Relaxed surfaces of ZnMn4O5 (P63mc)

Miller indices refer to the conventional cell with roughly a = 3.3 Å, c = 27.1 Å. A slab's termination, or an adsorbate's site, needn't be the most stable one. Unless it was free, the lattice is the bulk crystal's, which may come from another functional.

A (10-10) slab (32 Mn, 40 O and 8 Zn atoms), relaxed in r2SCAN+U:
80
Lattice="3.3691 0 0 0 27.0684 0 0 0 23.8827" pbc="T T F"
O 0 6.039 7.178
O 0 11.577 7.193
O 0 16.91 7.164
O 0 22.387 7.167
Mn 0 18.789 7.437
O 0 0.573 7.482
Mn 0 2.494 7.518
Mn 0 7.921 7.458
Mn 0 24.264 7.476
Zn 0 13.366 7.634
Mn 1.685 5.385 8.005
Mn 1.685 10.842 7.978
Mn 1.685 16.237 7.964
Mn 1.685 21.705 7.972
O 1.685 8.779 8.126
O 1.685 19.646 8.115
O 1.685 3.327 8.182
O 1.685 14.166 8.175
O 1.685 25.082 8.199
Zn 1.685 27.052 8.222
O 1.685 6.075 9.995
O 1.685 11.562 9.967
O 1.685 16.913 9.968
O 1.685 22.353 9.987
Mn 1.685 8.112 10.109
Zn 1.685 13.517 10.111
Mn 1.685 18.948 10.083
O 1.685 0.594 10.182
Mn 1.685 2.651 10.167
Mn 1.685 24.387 10.15
Mn 0 5.411 10.937
Mn 0 10.869 10.894
O 0 14.145 10.938
Mn 0 16.225 10.876
Mn 0 21.685 10.915
Zn 0 -0.001 11.034
O 0 8.81 11.014
O 0 19.63 11.01
O 0 3.355 11.057
O 0 25.094 11.063
O 0 11.559 12.822
O 0 16.888 12.828
O 0 0.611 12.947
O 0 6.095 12.874
Zn 0 13.532 12.85
Mn 0 18.944 12.948
O 0 22.344 12.87
Mn 0 2.691 13.008
Mn 0 8.151 12.969
Mn 0 24.403 12.991
Mn 1.685 10.852 13.735
O 1.685 14.127 13.702
Mn 1.685 16.185 13.717
Mn 1.685 5.414 13.801
Mn 1.685 21.646 13.775
Zn 1.685 27.051 13.773
O 1.685 3.379 13.916
O 1.685 8.819 13.898
O 1.685 19.609 13.889
O 1.685 25.096 13.918
O 1.685 0.631 15.709
O 1.685 11.548 15.686
Zn 1.685 13.517 15.663
O 1.685 16.861 15.702
O 1.685 6.111 15.77
O 1.685 22.314 15.759
Mn 1.685 2.702 15.92
Mn 1.685 8.17 15.913
Mn 1.685 18.919 15.879
Mn 1.685 24.376 15.906
Zn 0 26.9 16.25
Mn 0 5.254 16.448
Mn 0 10.729 16.409
O 0 14.107 16.403
Mn 0 16.029 16.366
Mn 0 21.455 16.426
O 0 3.375 16.72
O 0 8.852 16.718
O 0 19.573 16.706
O 0 25.111 16.691

A (11-20) slab (64 Mn, 80 O and 16 Zn atoms), relaxed in r2SCAN+U:
160
Lattice="5.6995 0 0 0 27.0684 0 0 0 26.0719" pbc="T T F"
O 0.894 4.686 7.101
O 4.801 7.441 7.1
O 0.912 10.171 7.117
O 4.806 18.221 7.099
O 0.897 20.976 7.103
O 4.787 23.706 7.114
O 4.791 1.959 7.164
Mn 0.89 2.741 7.248
Mn 4.813 5.498 7.244
Mn 0.895 8.228 7.242
O 0.909 15.493 7.166
Mn 4.811 16.275 7.249
Mn 0.887 19.033 7.244
Mn 4.804 21.763 7.242
Mn 4.823 10.945 7.277
Mn 0.876 24.478 7.277
O 4.71 12.888 7.373
O 0.989 26.421 7.374
Zn 5.013 0.164 7.604
Zn 0.686 13.698 7.605
Mn 1.829 5.397 8.719
Mn 3.851 8.128 8.721
Mn 3.871 18.931 8.717
Mn 1.85 21.663 8.724
Mn 3.863 24.39 8.75
O 1.92 1.983 8.822
Mn 3.823 2.692 8.768
O 3.765 4.744 8.79
O 1.921 7.451 8.789
O 3.763 10.182 8.812
Mn 1.837 10.855 8.752
O 3.78 15.518 8.821
Mn 1.877 16.227 8.77
O 1.935 18.279 8.791
O 3.779 20.984 8.788
O 1.938 23.717 8.813
Zn 1.979 0.01 8.91
Zn 3.719 13.545 8.91
O 1.846 12.924 8.955
O 3.853 26.459 8.954
O 4.768 1.994 10.488
Mn 0.983 2.686 10.52
O 0.924 4.745 10.467
Mn 4.691 5.422 10.503
O 4.761 7.474 10.467
Mn 0.996 8.144 10.499
O 0.918 10.198 10.485
Mn 4.691 10.879 10.513
O 0.932 15.528 10.489
Mn 4.716 16.221 10.52
O 4.776 18.279 10.466
Mn 1.009 18.957 10.503
O 0.939 21.009 10.468
Mn 4.704 21.677 10.499
O 4.781 23.732 10.483
Mn 1.009 24.413 10.514
Zn 4.806 0.024 10.604
O 4.696 12.955 10.575
Zn 0.893 13.558 10.605
O 1.003 26.489 10.575
Zn 1.948 0.026 12.208
O 1.93 1.999 12.201
Mn 3.841 2.691 12.179
O 3.767 4.748 12.193
Mn 1.832 5.419 12.168
O 1.917 7.472 12.193
Mn 3.85 8.146 12.169
O 3.763 10.201 12.197
Mn 1.836 10.876 12.177
O 1.853 12.953 12.223
Zn 3.752 13.56 12.208
O 3.77 15.533 12.201
Mn 1.858 16.226 12.179
O 1.933 18.282 12.193
Mn 3.868 18.953 12.168
O 3.783 21.006 12.193
Mn 1.85 21.681 12.171
O 1.937 23.735 12.197
Mn 3.864 24.41 12.176
O 3.846 26.487 12.223
O 4.703 12.953 13.849
O 0.996 26.488 13.849
Zn 4.797 0.026 13.864
O 4.779 1.999 13.871
Mn 0.991 2.691 13.893
O 0.916 4.748 13.879
Mn 4.681 5.419 13.904
O 4.766 7.472 13.879
Mn 1 8.146 13.901
O 0.913 10.201 13.875
Mn 4.685 10.876 13.896
Zn 0.902 13.56 13.864
O 0.92 15.533 13.871
Mn 4.708 16.225 13.893
O 4.783 18.282 13.878
Mn 1.018 18.953 13.904
O 0.933 21.006 13.879
Mn 4.699 21.68 13.902
O 4.787 23.735 13.874
Mn 1.014 24.41 13.895
Zn 1.956 0.024 15.467
O 1.847 12.955 15.496
Zn 3.743 13.558 15.468
O 3.853 26.489 15.497
O 1.918 1.994 15.583
Mn 3.833 2.686 15.551
O 3.773 4.744 15.606
Mn 1.841 5.422 15.569
O 1.91 7.475 15.603
Mn 3.845 8.143 15.573
O 3.768 10.197 15.589
Mn 1.841 10.878 15.558
O 3.781 15.528 15.583
Mn 1.866 16.221 15.551
O 1.926 18.279 15.605
Mn 3.858 18.956 15.569
O 3.789 21.008 15.605
Mn 1.854 21.678 15.573
O 1.931 23.732 15.587
Mn 3.858 24.413 15.559
O 4.696 12.924 17.118
O 1.003 26.458 17.117
Zn 4.83 0.011 17.162
Zn 0.87 13.544 17.162
O 4.769 1.984 17.25
Mn 0.973 2.693 17.302
O 0.915 4.745 17.281
O 4.77 7.45 17.284
Mn 1 8.128 17.348
O 0.912 10.182 17.259
Mn 4.686 10.855 17.322
O 0.93 15.518 17.25
Mn 4.726 16.226 17.303
O 4.784 18.278 17.281
O 0.929 20.985 17.283
O 4.787 23.716 17.259
Mn 1.013 24.389 17.32
Mn 4.678 5.396 17.355
Mn 1.021 18.932 17.353
Mn 4.699 21.662 17.35
Zn 2.164 0.164 18.467
Zn 3.536 13.698 18.468
O 1.861 12.887 18.698
O 3.84 26.423 18.698
Mn 3.738 2.741 18.823
Mn 1.963 5.498 18.828
Mn 3.746 8.229 18.83
Mn 1.974 10.943 18.795
Mn 1.96 16.275 18.823
Mn 3.736 19.032 18.828
Mn 1.955 21.762 18.83
Mn 3.726 24.479 18.795
O 1.94 1.959 18.906
O 3.758 15.493 18.908
O 3.743 4.686 18.973
O 1.952 7.442 18.969
O 3.763 10.172 18.957
O 1.956 18.22 18.971
O 3.748 20.975 18.972
O 1.938 23.705 18.955

A (10-11) slab (64 Mn, 80 O and 16 Zn atoms, net moment 0.1 μB), relaxed in r2SCAN+U with the first 62 atoms held:
160
Lattice="6.6208 0 0 1.7144 27.2234 0 0 0 26.447" pbc="T T F"
Mn 3.215 18.017 11.069
Mn 6.526 18.017 11.069
O 3.131 0.94 11.157
O 6.441 0.94 11.157
O 3.137 20.064 11.242
O 6.447 20.064 11.242
Mn 3.05 4.362 11.476
Mn 6.361 4.362 11.476
Mn 3.209 23.467 11.649
Mn 6.52 23.467 11.649
O 3.129 6.399 11.741
O 6.439 6.399 11.741
O 3.194 25.527 11.861
O 6.504 25.527 11.861
Mn 3.056 9.811 12.064
Mn 6.367 9.811 12.064
Mn 1.465 1.523 12.197
Mn 4.775 1.523 12.197
O 3.072 11.869 12.293
O 6.382 11.869 12.293
O 1.394 3.572 12.375
O 4.704 3.572 12.375
Mn 3.086 15.086 12.646
Mn 6.397 15.086 12.646
Mn 1.472 6.98 12.786
Mn 4.783 6.98 12.786
O 3.158 17.127 12.908
O 6.468 17.127 12.908
O 1.399 9.027 12.962
O 4.71 9.027 12.962
Mn 3.079 20.544 13.227
Mn 6.389 20.544 13.227
Zn 1.413 12.344 13.326
Zn 4.724 12.344 13.326
O 1.42 14.296 13.539
O 4.731 14.296 13.539
O 3.152 22.582 13.489
O 6.462 22.582 13.489
Zn 3.138 25.901 13.836
Zn 6.448 25.901 13.836
O 1.416 0.631 14.041
O 4.727 0.631 14.041
Mn 1.501 17.708 13.953
Mn 4.811 17.708 13.953
O 1.422 19.755 14.125
O 4.733 19.755 14.125
Mn 1.336 4.053 14.36
Mn 4.646 4.053 14.36
Mn 1.495 23.158 14.533
Mn 4.805 23.158 14.533
O 1.415 6.09 14.625
O 4.725 6.09 14.625
O 4.79 25.218 14.745
O 8.1 25.218 14.745
Mn 1.342 9.502 14.947
Mn 4.652 9.502 14.947
Mn 3.061 1.214 15.081
Mn 6.371 1.214 15.081
O 1.357 11.56 15.177
O 4.668 11.56 15.177
O 2.99 3.263 15.258
O 6.3 3.263 15.258
O 3.324 18.46 7.403
Mn 3.286 20.582 7.633
Mn 6.53 21.285 7.707
O 6.473 17.127 7.841
O 6.627 23.187 7.829
O 3.308 22.547 7.904
Mn 4.967 18.083 8.13
Mn 1.488 18.174 8.106
O 4.831 1.047 8.355
O 1.524 1.186 8.361
O 5.147 20.077 8.426
O 1.429 20.23 8.408
Mn 4.857 23.56 8.65
Zn 6.546 26.43 8.584
Zn 3.237 26.586 8.605
Mn 1.79 23.579 8.669
Mn 1.435 4.776 8.8
Mn 4.74 4.81 8.8
O 1.554 6.69 8.904
O 4.869 6.718 8.896
O 1.62 25.645 9.077
O 4.853 25.635 9.071
Mn 3.213 1.805 9.213
Mn 6.453 1.803 9.211
O 3.104 3.873 9.439
O 6.395 3.877 9.437
Mn 1.469 10.26 9.384
Mn 4.773 10.291 9.392
O 1.438 12.18 9.578
O 4.742 12.214 9.585
Mn 3.221 7.287 9.827
Mn 6.537 7.294 9.83
Mn 4.784 15.414 9.791
Mn 1.397 15.504 9.754
O 3.127 9.362 10.028
O 6.426 9.369 10.026
O 4.806 17.401 9.989
O 1.576 17.437 10.088
Mn 4.799 20.841 10.336
Mn 1.481 20.865 10.349
Zn 3.08 12.71 10.438
Zn 6.412 12.676 10.438
O 3.07 14.707 10.555
O 6.418 14.664 10.61
O 1.556 22.88 10.64
O 4.868 22.855 10.639
Zn 4.849 26.205 11.044
Zn 8.163 26.206 11.045
Mn 4.67 14.779 15.546
Mn 6.382 6.698 15.649
Mn 1.366 14.772 15.557
Mn 3.072 6.687 15.651
O 2.997 8.73 15.841
O 1.438 16.799 15.809
O 4.785 16.8 15.816
O 6.307 8.742 15.854
Zn 3.012 12.085 16.098
Zn 6.322 12.079 16.103
Mn 1.364 20.162 16.194
Mn 4.627 20.155 16.194
O 3.015 14.004 16.444
O 1.442 22.233 16.411
O 4.734 22.228 16.408
O 6.317 14.013 16.459
Zn 4.767 25.58 16.743
Zn 8.067 25.579 16.742
Mn 3.12 17.423 16.771
Mn 6.431 17.501 16.77
O 6.32 19.4 16.948
O 3.04 0.329 16.972
O 6.339 0.328 16.971
O 3.005 19.333 16.966
Mn 3.091 22.995 17.235
Mn 6.396 22.962 17.226
Mn 2.903 3.706 17.32
Mn 6.222 3.704 17.32
O 3.019 5.774 17.527
O 6.335 5.774 17.52
O 3.107 24.907 17.461
O 6.417 24.877 17.451
Mn 1.374 1.035 17.822
Mn 4.686 1.057 17.825
Mn 2.919 9.165 17.911
Mn 6.232 9.214 17.923
O 2.984 11.266 17.97
O 6.299 11.329 18.001
O 1.266 2.932 18.112
O 4.576 2.952 18.115
Mn 1.368 6.512 18.367
Mn 4.684 6.5 18.365
Mn 2.996 14.857 18.406
Mn 6.284 14.495 18.494
Zn 1.367 12.103 18.565
Zn 4.606 12.087 18.572
O 1.27 8.404 18.667
O 4.596 8.396 18.654
O 1.396 13.891 19.095
O 4.569 13.868 19.119

A (10-11) slab (64 Mn, 80 O and 16 Zn atoms, net moment 0.1 μB), relaxed in r2SCAN+U with the first 62 atoms held:
160
Lattice="6.6208 0 0 1.7144 27.2234 0 0 0 26.447" pbc="T T F"
Mn 3.215 18.017 11.069
Mn 6.526 18.017 11.069
O 3.131 0.94 11.157
O 6.441 0.94 11.157
O 3.137 20.064 11.242
O 6.447 20.064 11.242
Mn 3.05 4.362 11.476
Mn 6.361 4.362 11.476
Mn 3.209 23.467 11.649
Mn 6.52 23.467 11.649
O 3.129 6.399 11.741
O 6.439 6.399 11.741
O 3.194 25.527 11.861
O 6.504 25.527 11.861
Mn 3.056 9.811 12.064
Mn 6.367 9.811 12.064
Mn 1.465 1.523 12.197
Mn 4.775 1.523 12.197
O 3.072 11.869 12.293
O 6.382 11.869 12.293
O 1.394 3.572 12.375
O 4.704 3.572 12.375
Mn 3.086 15.086 12.646
Mn 6.397 15.086 12.646
Mn 1.472 6.98 12.786
Mn 4.783 6.98 12.786
O 3.158 17.127 12.908
O 6.468 17.127 12.908
O 1.399 9.027 12.962
O 4.71 9.027 12.962
Mn 3.079 20.544 13.227
Mn 6.389 20.544 13.227
Zn 1.413 12.344 13.326
Zn 4.724 12.344 13.326
O 1.42 14.296 13.539
O 4.731 14.296 13.539
O 3.152 22.582 13.489
O 6.462 22.582 13.489
Zn 3.138 25.901 13.836
Zn 6.448 25.901 13.836
O 1.416 0.631 14.041
O 4.727 0.631 14.041
Mn 1.501 17.708 13.953
Mn 4.811 17.708 13.953
O 1.422 19.755 14.125
O 4.733 19.755 14.125
Mn 1.336 4.053 14.36
Mn 4.646 4.053 14.36
Mn 1.495 23.158 14.533
Mn 4.805 23.158 14.533
O 1.415 6.09 14.625
O 4.725 6.09 14.625
O 4.79 25.218 14.745
O 8.1 25.218 14.745
Mn 1.342 9.502 14.947
Mn 4.652 9.502 14.947
Mn 3.061 1.214 15.081
Mn 6.371 1.214 15.081
O 1.357 11.56 15.177
O 4.668 11.56 15.177
O 2.99 3.263 15.258
O 6.3 3.263 15.258
O 3.38 18.586 7.408
Mn 6.588 21.288 7.622
O 6.635 23.184 7.83
Mn 3.338 20.403 7.882
O 6.737 16.716 7.987
Mn 1.557 18.055 8.049
Mn 5.174 17.952 8.085
O 3.308 22.302 8.06
O 1.49 20.208 8.303
O 4.83 0.971 8.374
O 1.523 1.143 8.369
O 5.148 20.17 8.388
Zn 6.549 26.356 8.594
Zn 3.239 26.55 8.616
Mn 1.801 23.517 8.707
Mn 4.853 23.499 8.674
Mn 1.432 4.771 8.816
Mn 4.737 4.79 8.812
O 1.547 6.679 8.918
O 4.863 6.691 8.901
O 1.634 25.577 9.083
O 4.843 25.567 9.07
Mn 3.219 1.783 9.203
Mn 6.446 1.781 9.201
O 3.099 3.842 9.439
O 6.395 3.847 9.437
Mn 1.456 10.255 9.404
Mn 4.758 10.355 9.433
Mn 1.188 15.63 9.524
O 1.381 12.163 9.591
O 4.68 12.267 9.625
Mn 3.222 7.293 9.825
Mn 6.525 7.304 9.827
Mn 4.66 15.428 9.877
O 3.125 9.359 10.029
O 6.395 9.368 10.027
O 4.846 17.41 10.059
O 1.583 17.563 10.086
Mn 1.473 20.809 10.342
Zn 6.375 12.735 10.442
Zn 2.996 12.789 10.436
Mn 4.804 20.83 10.372
O 2.878 14.78 10.516
O 6.348 14.704 10.623
O 1.554 22.83 10.647
O 4.872 22.849 10.649
Zn 4.849 26.208 11.047
Zn 8.164 26.211 11.051
Mn 1.367 14.778 15.544
Mn 4.669 14.783 15.538
Mn 3.072 6.691 15.65
Mn 6.382 6.701 15.648
O 2.997 8.73 15.844
O 1.438 16.805 15.82
O 4.782 16.806 15.824
O 6.307 8.741 15.856
Zn 3.012 12.09 16.092
Zn 6.322 12.085 16.096
Mn 1.36 20.158 16.194
Mn 4.63 20.151 16.195
O 3.013 14.009 16.445
O 1.441 22.233 16.406
O 4.736 22.228 16.403
O 6.316 14.02 16.455
Zn 4.766 25.577 16.747
Zn 8.068 25.575 16.746
Mn 3.118 17.432 16.771
Mn 6.428 17.495 16.779
O 3.038 0.325 16.97
O 6.34 0.324 16.969
O 3.005 19.345 16.972
O 6.32 19.399 16.952
Mn 3.092 22.982 17.236
Mn 6.397 22.957 17.229
Mn 2.904 3.711 17.321
Mn 6.221 3.71 17.321
O 6.417 24.873 17.449
O 3.019 5.777 17.528
O 6.335 5.776 17.52
O 3.107 24.896 17.458
Mn 1.374 1.038 17.82
Mn 4.686 1.055 17.821
Mn 2.919 9.177 17.912
Mn 6.231 9.224 17.923
O 2.984 11.276 17.97
O 6.298 11.337 17.998
O 1.266 2.933 18.108
O 4.576 2.948 18.11
Mn 1.369 6.522 18.363
Mn 4.685 6.512 18.361
Mn 2.994 14.854 18.402
Mn 6.285 14.506 18.484
Zn 1.365 12.113 18.56
Zn 4.607 12.099 18.567
O 1.269 8.412 18.666
O 4.596 8.405 18.655
O 1.392 13.899 19.097
O 4.572 13.879 19.119

A (0001) slab (16 Mn, 20 O and 4 Zn atoms), relaxed in r2SCAN+U with the first 24 atoms held:
40
Lattice="3.3691 0 0 0 5.6995 0 0 0 39.3849" pbc="T T F"
O 0 1.918 12.63
O 1.685 4.768 12.63
Mn 1.685 0.99 13.32
Mn 0 3.839 13.32
O 1.685 0.905 15.374
O 0 3.755 15.374
Mn 0 1.834 16.057
Mn 1.685 4.684 16.057
O 0 1.852 18.128
O 1.685 4.702 18.128
Zn 1.685 0.921 18.711
Zn 0 3.771 18.711
O 1.685 0.929 20.674
O 0 3.779 20.674
Mn 0 1.869 21.365
Mn 1.685 4.718 21.365
O 0 1.952 23.421
O 1.685 4.801 23.421
Mn 1.685 1.023 24.111
Mn 0 3.873 24.111
O 1.685 0.931 26.165
O 0 3.781 26.165
Mn 0 1.86 26.854
Mn 1.685 4.71 26.854
O 0 1.854 7.517
O 1.685 4.704 7.517
Mn 1.685 0.939 7.827
Mn 0 3.788 7.827
O 1.685 0.906 9.958
O 0 3.756 9.958
Mn 0 1.824 10.561
Mn 1.685 4.674 10.561
O 0 1.936 28.932
O 1.685 4.786 28.932
Mn 1.685 1.005 29.596
Mn 0 3.855 29.596
O 1.685 0.983 31.745
O 0 3.832 31.745
Zn 0 1.911 32.146
Zn 1.685 4.761 32.146
